Relaxed structures from a DFT study of NMe3 adsorbed on Si(100)-(2×1), with one Cl on each dimer atom

They can include metastable forms and reference structures, such as a clean host or a free molecule. Learned potentials proposed many of the starting structures, and made any amorphous part.

A slab (C3Cl8H25NSi56), relaxed in r2SCAN+rVV10 with the first 32 atoms held:
93
Lattice="10.8715 0 0 0 10.8715 0 0 0 32" pbc="T T F"
H 0.805 0.805 5.004
H 6.24 0.804 5
H 1.913 1.913 5.004
H 7.35 1.914 5
H 3.523 3.523 5.004
H 8.958 3.522 5
H 4.63 4.63 5.004
H 10.068 4.632 5
H 0.804 6.24 5
H 6.241 6.241 5.004
H 7.348 7.348 5.004
H 1.914 7.35 5
H 3.522 8.958 5
H 8.959 8.959 5.004
H 4.632 10.068 5
H 10.066 10.066 5.004
Si 0 0 5.927
Si 5.436 0 5.927
Si 2.718 2.718 5.927
Si 8.154 2.718 5.927
Si 0 5.436 5.927
Si 5.436 5.436 5.927
Si 2.718 8.154 5.927
Si 8.154 8.154 5.927
Si 4.077 1.359 7.286
Si 9.513 1.359 7.286
Si 1.359 4.077 7.286
Si 6.795 4.077 7.286
Si 4.077 6.795 7.286
Si 9.513 6.795 7.286
Si 1.359 9.513 7.286
Si 6.795 9.513 7.286
Si 8.132 0.022 8.642
Si 5.458 2.696 8.643
Si 10.851 2.739 8.643
Si 8.175 5.415 8.643
Si 2.696 5.458 8.642
Si 0.022 8.132 8.643
Si 5.414 8.176 8.643
Si 2.74 10.85 8.644
Si 1.36 1.358 9.924
Si 4.075 4.077 9.92
Si 6.794 6.795 9.923
Si 9.512 9.513 9.922
Si 6.795 1.357 10.077
Si 9.514 4.077 10.076
Si 1.361 6.796 10.077
Si 4.078 9.512 10.079
Si 2.72 2.718 11.245
Si 5.432 5.436 11.241
Si 8.154 8.155 11.244
Si 0.001 10.87 11.245
Si 8.153 2.717 11.47
Si 0.003 5.437 11.472
Si 2.72 8.154 11.478
Si 5.437 10.87 11.477
Si 9.578 1.294 12.723
Si 4.013 1.425 12.728
Si 1.427 4.013 12.724
Si 6.73 4.145 12.715
Si 4.146 6.73 12.73
Si 9.448 6.86 12.72
Si 6.861 9.445 12.73
Si 1.295 9.579 12.729
Si 2.213 0.507 13.94
Si 0.501 2.218 13.935
Si 4.939 3.223 13.937
Si 3.224 4.931 13.939
Si 7.662 5.928 13.936
Si 5.952 7.64 13.942
Si 10.367 8.655 13.937
Si 8.659 10.368 13.937
Cl 8.174 5.35 15.839
Cl 2.707 0.011 15.878
Cl 8.17 0 15.876
Cl 5.441 2.728 15.875
Cl 10.856 2.732 15.861
Cl 2.726 5.421 15.878
Cl 5.461 8.129 15.884
Cl 10.855 8.151 15.875
H 7.61 2.148 18.32
H 9.372 1.993 18.353
N 8.648 3.945 18.547
H 6.589 4.297 18.602
H 10.734 3.932 18.655
C 8.522 2.521 18.789
H 9.982 5.525 18.832
H 7.6 5.727 18.853
C 9.887 4.467 19.087
C 7.503 4.663 19.074
H 8.48 2.279 19.867
H 9.943 4.371 20.187
H 7.4 4.544 20.168

A slab (C3Cl8H25NSi56), relaxed in r2SCAN+rVV10 with the first 32 atoms held:
93
Lattice="10.8715 0 0 0 10.8715 0 0 0 32" pbc="T T F"
H 0.805 0.805 5.004
H 6.24 0.804 5
H 1.913 1.913 5.004
H 7.35 1.914 5
H 3.523 3.523 5.004
H 8.958 3.522 5
H 4.63 4.63 5.004
H 10.068 4.632 5
H 0.804 6.24 5
H 6.241 6.241 5.004
H 7.348 7.348 5.004
H 1.914 7.35 5
H 3.522 8.958 5
H 8.959 8.959 5.004
H 4.632 10.068 5
H 10.066 10.066 5.004
Si 0 0 5.927
Si 5.436 0 5.927
Si 2.718 2.718 5.927
Si 8.154 2.718 5.927
Si 0 5.436 5.927
Si 5.436 5.436 5.927
Si 2.718 8.154 5.927
Si 8.154 8.154 5.927
Si 4.077 1.359 7.286
Si 9.513 1.359 7.286
Si 1.359 4.077 7.286
Si 6.795 4.077 7.286
Si 4.077 6.795 7.286
Si 9.513 6.795 7.286
Si 1.359 9.513 7.286
Si 6.795 9.513 7.286
Si 8.132 0.022 8.643
Si 5.458 2.696 8.643
Si 10.85 2.739 8.643
Si 8.177 5.414 8.641
Si 2.697 5.457 8.643
Si 0.022 8.133 8.643
Si 5.414 8.176 8.643
Si 2.74 10.85 8.642
Si 1.36 1.358 9.921
Si 4.078 4.076 9.922
Si 6.797 6.795 9.919
Si 9.512 9.513 9.923
Si 6.795 1.359 10.078
Si 9.511 4.076 10.077
Si 1.359 6.795 10.076
Si 4.078 9.514 10.076
Si 0 0.001 11.245
Si 2.718 2.716 11.243
Si 5.44 5.435 11.24
Si 8.153 8.154 11.244
Si 5.435 0.001 11.476
Si 8.152 2.718 11.477
Si -0.001 5.434 11.47
Si 2.719 8.155 11.47
Si 9.578 1.293 12.727
Si 4.012 1.427 12.729
Si 1.425 4.011 12.718
Si 6.726 4.141 12.728
Si 4.142 6.726 12.714
Si 9.447 6.859 12.722
Si 6.86 9.447 12.726
Si 1.294 9.577 12.723
Si 2.213 0.503 13.936
Si 0.505 2.217 13.936
Si 4.92 3.233 13.941
Si 3.21 4.944 13.935
Si 7.65 5.94 13.936
Si 5.936 7.647 13.933
Si 10.37 8.653 13.935
Si 8.659 10.364 13.938
Cl 2.686 5.519 15.837
Cl 0.017 2.72 15.874
Cl 5.412 2.742 15.882
Cl 8.149 5.45 15.875
Cl 0.009 8.139 15.863
Cl 5.439 8.14 15.873
Cl 2.703 10.87 15.874
Cl 8.165 10.86 15.877
H 3.391 8.476 18.177
H 1.658 8.822 18.255
H 4.188 6.256 18.58
N 2.178 6.82 18.554
H 0.109 7.067 18.708
C 2.462 8.234 18.698
H 3.041 4.956 18.935
H 0.692 5.417 18.978
C 3.255 6.014 19.094
C 0.907 6.472 19.157
H 2.571 8.536 19.756
H 3.402 6.18 20.177
H 0.894 6.648 20.248

A slab (C3Cl8H25NSi56), relaxed in r2SCAN+rVV10 with the first 32 atoms held:
93
Lattice="10.8715 0 0 0 10.8715 0 0 0 32" pbc="T T F"
H 0.805 0.805 5.004
H 6.24 0.804 5
H 1.913 1.913 5.004
H 7.35 1.914 5
H 3.523 3.523 5.004
H 8.958 3.522 5
H 4.63 4.63 5.004
H 10.068 4.632 5
H 0.804 6.24 5
H 6.241 6.241 5.004
H 7.348 7.348 5.004
H 1.914 7.35 5
H 3.522 8.958 5
H 8.959 8.959 5.004
H 4.632 10.068 5
H 10.066 10.066 5.004
Si 0 0 5.927
Si 5.436 0 5.927
Si 2.718 2.718 5.927
Si 8.154 2.718 5.927
Si 0 5.436 5.927
Si 5.436 5.436 5.927
Si 2.718 8.154 5.927
Si 8.154 8.154 5.927
Si 4.077 1.359 7.286
Si 9.513 1.359 7.286
Si 1.359 4.077 7.286
Si 6.795 4.077 7.286
Si 4.077 6.795 7.286
Si 9.513 6.795 7.286
Si 1.359 9.513 7.286
Si 6.795 9.513 7.286
Si 8.132 0.022 8.644
Si 5.458 2.696 8.643
Si 10.85 2.739 8.643
Si 8.177 5.414 8.641
Si 2.697 5.457 8.643
Si 0.021 8.133 8.643
Si 5.415 8.176 8.643
Si 2.74 10.85 8.642
Si 1.36 1.358 9.921
Si 4.078 4.076 9.922
Si 6.798 6.795 9.919
Si 9.513 9.514 9.923
Si 6.795 1.359 10.079
Si 9.511 4.075 10.077
Si 1.359 6.795 10.076
Si 4.078 9.514 10.076
Si 0.001 0.001 11.245
Si 2.719 2.715 11.243
Si 5.441 5.435 11.24
Si 8.153 8.154 11.244
Si 5.436 0.001 11.477
Si 8.153 2.718 11.477
Si 10.87 5.434 11.47
Si 2.72 8.154 11.47
Si 9.578 1.292 12.728
Si 4.012 1.426 12.73
Si 1.424 4.01 12.718
Si 6.726 4.141 12.729
Si 4.143 6.726 12.714
Si 9.447 6.858 12.722
Si 6.86 9.446 12.728
Si 1.295 9.577 12.722
Si 2.213 0.502 13.938
Si 0.506 2.216 13.936
Si 4.921 3.232 13.941
Si 3.21 4.942 13.934
Si 7.65 5.94 13.938
Si 5.935 7.647 13.935
Si 10.373 8.652 13.934
Si 8.661 10.363 13.939
Cl 2.698 5.523 15.837
Cl 0.021 2.724 15.874
Cl 5.412 2.742 15.882
Cl 8.151 5.448 15.876
Cl 0.018 8.138 15.86
Cl 5.435 8.141 15.874
Cl 2.7 10.87 15.877
Cl 8.169 10.859 15.877
H 3.224 8.668 18.357
H 1.463 8.833 18.368
N 2.172 6.873 18.528
H 4.227 6.509 18.62
H 0.083 6.904 18.607
H 0.816 5.298 18.737
H 3.206 5.077 18.81
C 2.303 8.29 18.804
C 0.919 6.345 19.031
C 3.301 6.135 19.061
H 2.331 8.507 19.888
H 0.848 6.404 20.133
H 3.379 6.224 20.16

A slab (C3Cl8H25NSi56), relaxed in r2SCAN+rVV10 with the first 32 atoms held:
93
Lattice="10.8715 0 0 0 10.8715 0 0 0 32" pbc="T T F"
H 0.805 0.805 5.004
H 6.24 0.804 5
H 1.913 1.913 5.004
H 7.35 1.914 5
H 3.523 3.523 5.004
H 8.958 3.522 5
H 4.63 4.63 5.004
H 10.068 4.632 5
H 0.804 6.24 5
H 6.241 6.241 5.004
H 7.348 7.348 5.004
H 1.914 7.35 5
H 3.522 8.958 5
H 8.959 8.959 5.004
H 4.632 10.068 5
H 10.066 10.066 5.004
Si 0 0 5.927
Si 5.436 0 5.927
Si 2.718 2.718 5.927
Si 8.154 2.718 5.927
Si 0 5.436 5.927
Si 5.436 5.436 5.927
Si 2.718 8.154 5.927
Si 8.154 8.154 5.927
Si 4.077 1.359 7.286
Si 9.513 1.359 7.286
Si 1.359 4.077 7.286
Si 6.795 4.077 7.286
Si 4.077 6.795 7.286
Si 9.513 6.795 7.286
Si 1.359 9.513 7.286
Si 6.795 9.513 7.286
Si 8.132 0.022 8.643
Si 5.458 2.696 8.642
Si 10.851 2.739 8.643
Si 8.175 5.415 8.643
Si 2.696 5.458 8.643
Si 0.022 8.132 8.642
Si 5.414 8.176 8.644
Si 2.74 10.85 8.643
Si 1.36 1.358 9.924
Si 4.079 4.077 9.921
Si 6.795 6.795 9.924
Si 9.513 9.511 9.922
Si 6.793 1.358 10.077
Si 9.513 4.077 10.076
Si 1.36 6.797 10.077
Si 4.077 9.513 10.079
Si 2.722 2.718 11.243
Si 5.435 5.436 11.245
Si 8.154 8.155 11.246
Si 0 10.869 11.244
Si 5.435 0 11.478
Si 8.153 2.716 11.472
Si 0.002 5.437 11.471
Si 2.718 8.155 11.478
Si 9.58 1.294 12.719
Si 4.009 1.424 12.73
Si 1.425 4.01 12.717
Si 6.729 4.141 12.723
Si 4.143 6.729 12.728
Si 9.449 6.86 12.724
Si 6.862 9.448 12.73
Si 1.294 9.581 12.731
Si 2.203 0.516 13.944
Si 0.492 2.228 13.937
Si 4.933 3.222 13.939
Si 3.219 4.929 13.936
Si 7.653 5.936 13.936
Si 5.943 7.647 13.94
Si 10.368 8.656 13.94
Si 8.661 10.372 13.94
Cl 10.826 2.788 15.84
Cl 2.693 0.028 15.886
Cl 8.172 0.001 15.879
Cl 5.433 2.731 15.877
Cl 2.721 5.42 15.877
Cl 8.162 5.42 15.864
Cl 5.447 8.142 15.879
Cl 10.859 8.149 15.877
H 0.665 5.445 18.243
H 9.852 5.984 18.287
N 10.138 3.937 18.596
H 1.203 3.156 18.689
H 8.108 4.418 18.708
C 10.577 5.31 18.746
H 10.78 1.989 18.994
H 8.492 2.711 18.977
C 0.232 3.017 19.167
C 8.823 3.734 19.168
H 10.698 5.601 19.806
H 0.357 3.163 20.255
H 8.807 3.904 20.261

A slab (C3Cl8H25NSi56), relaxed in r2SCAN+rVV10 with the first 32 atoms held:
93
Lattice="10.8715 0 0 0 10.8715 0 0 0 32" pbc="T T F"
H 0.805 0.805 5.004
H 6.24 0.804 5
H 1.913 1.913 5.004
H 7.35 1.914 5
H 3.523 3.523 5.004
H 8.958 3.522 5
H 4.63 4.63 5.004
H 10.068 4.632 5
H 0.804 6.24 5
H 6.241 6.241 5.004
H 7.348 7.348 5.004
H 1.914 7.35 5
H 3.522 8.958 5
H 8.959 8.959 5.004
H 4.632 10.068 5
H 10.066 10.066 5.004
Si 0 0 5.927
Si 5.436 0 5.927
Si 2.718 2.718 5.927
Si 8.154 2.718 5.927
Si 0 5.436 5.927
Si 5.436 5.436 5.927
Si 2.718 8.154 5.927
Si 8.154 8.154 5.927
Si 4.077 1.359 7.286
Si 9.513 1.359 7.286
Si 1.359 4.077 7.286
Si 6.795 4.077 7.286
Si 4.077 6.795 7.286
Si 9.513 6.795 7.286
Si 1.359 9.513 7.286
Si 6.795 9.513 7.286
Si 8.124 0.036 8.639
Si 5.461 2.698 8.647
Si 10.835 2.743 8.637
Si 8.171 5.415 8.65
Si 2.709 5.455 8.639
Si 0.025 8.133 8.641
Si 2.744 10.84 8.637
Si 5.42 8.168 8.652
Si 1.34 1.345 9.887
Si 4.084 4.079 9.931
Si 9.505 9.523 9.902
Si 6.789 6.779 9.951
Si 6.792 1.365 10.093
Si 9.492 4.066 10.09
Si 1.377 6.794 10.064
Si 4.098 9.524 10.082
Si 10.86 0.004 11.228
Si 2.692 2.702 11.189
Si 8.148 8.185 11.231
Si 5.443 5.409 11.304
Si 0.012 5.428 11.44
Si 5.422 0.035 11.501
Si 8.128 2.722 11.526
Si 2.751 8.143 11.461
Si 9.573 1.283 12.74
Si 4.009 1.529 12.716
Si 1.427 3.987 12.667
Si 9.487 6.888 12.652
Si 6.874 9.478 12.743
Si 1.323 9.582 12.667
Si 6.708 4.13 12.848
Si 4.146 6.714 12.762
Si 2.235 0.506 13.869
Si 0.521 2.201 13.909
Si 3.172 4.905 13.933
Si 7.733 5.979 13.895
Si 5.972 7.666 13.94
Si 10.427 8.65 13.89
Si 8.722 10.33 13.961
Si 5.018 3.129 14.211
Cl 6.021 1.207 14.78
Cl 2.098 5.697 15.561
Cl 8.572 5.574 15.766
Cl 0.043 8.231 15.849
Cl 2.663 10.75 15.803
Cl 0.075 2.669 15.881
H 4.483 5.54 15.941
Cl 5.521 8.253 15.882
Cl 8.55 10.647 16.003
N 5.198 3.562 16.291
H 6.216 5.401 16.3
H 7.294 3.229 16.438
H 3.087 3.41 16.477
C 5.227 5.024 16.53
H 3.991 1.9 16.76
C 3.984 2.976 16.915
C 6.391 3.011 17.003
H 6.291 1.941 17.134
H 5.01 5.218 17.583
H 3.995 3.195 17.986
H 6.448 3.498 17.979
